Relaxed point defects in Ti3NbC2 (R-3m)

Each is one defect in a periodic cell, named by the atoms that it adds and removes. Nearby atoms may have rearranged, and its site needn't be the most stable one. Unless it was free, the lattice is the bulk crystal's, which may come from another functional.

Te in place of one C atom (C23Nb12TeTi36), relaxed in r2SCAN:
72
Lattice="3.0983 -1.7888 9.6994 3.0983 8.9442 -4.8497 -9.295 5.3665 0" pbc="T T T"
Ti -3.04 10.637 -3.748
Ti 1.057 7.775 -3.517
Nb 0.037 3.629 -1.209
Ti -4.618 6.281 -1.17
Ti -1.501 6.32 -1.201
Nb -3.107 8.979 -1.188
Ti 1.575 6.262 -1.134
Ti -6.178 8.989 -1.135
Ti -0.034 8.997 -1.144
Ti -4.635 11.621 -1.1
C -3.062 5.419 -0.09
C -1.554 2.747 -0.024
C 1.592 2.747 0.02
C -6.115 5.361 -0.004
C 0.014 5.423 -0.024
C -4.632 8.066 -0.007
C -1.554 8.08 -0.019
C 1.557 8.08 -0.036
C -6.168 10.765 0.012
C -3.098 10.752 0.023
Te 0.024 -0.01 0.616
Ti -4.532 4.475 1.101
Ti -1.573 4.576 1.096
Ti 1.594 4.567 1.144
Ti -3.08 7.163 1.116
Ti 3.099 7.186 1.121
Ti -1.546 9.858 1.138
Nb -3.103 1.796 1.159
Nb -6.152 7.174 1.203
Nb 0.012 7.201 1.154
Ti -4.643 9.844 1.158
Ti -0.004 2.358 1.333
Ti -7.222 4.174 1.337
Nb -0.002 0.005 3.592
Ti -0.024 5.301 3.649
Nb 3.076 5.315 3.64
Ti -4.692 2.713 3.7
Ti -1.608 2.692 3.706
Ti 1.564 2.666 3.716
Ti -6.182 5.365 3.75
Nb -3.13 5.363 3.662
Ti -4.674 8.017 3.715
Ti -1.548 8.021 3.679
Ti 1.544 8.014 3.654
Ti -3.092 10.567 3.67
C 1.545 -0.888 4.842
C -3.128 1.81 4.842
C -0.019 1.773 4.813
C 1.51 4.438 4.826
C -1.574 4.468 4.831
C -3.101 7.14 4.843
C -0.024 7.104 4.76
C 3.044 7.133 4.826
C -1.5 9.777 4.846
C 4.617 4.409 4.87
C -4.66 4.468 4.873
C -6.206 7.12 4.862
Ti 1.451 6.235 5.945
Ti -1.561 0.905 5.961
Ti 1.526 0.884 5.971
Ti 3.042 3.498 5.994
Ti -3.11 3.572 5.988
Nb -0.03 3.55 6.004
Ti -1.543 6.247 5.965
Ti -4.646 6.26 6.008
Nb -6.204 3.586 6.104
Nb -3.089 8.902 6.053
Ti 1.453 -0.835 8.495
Nb -3.048 1.764 8.473
Ti 0.031 1.817 8.503
Ti -4.497 4.556 8.52
C -1.506 0.873 9.647
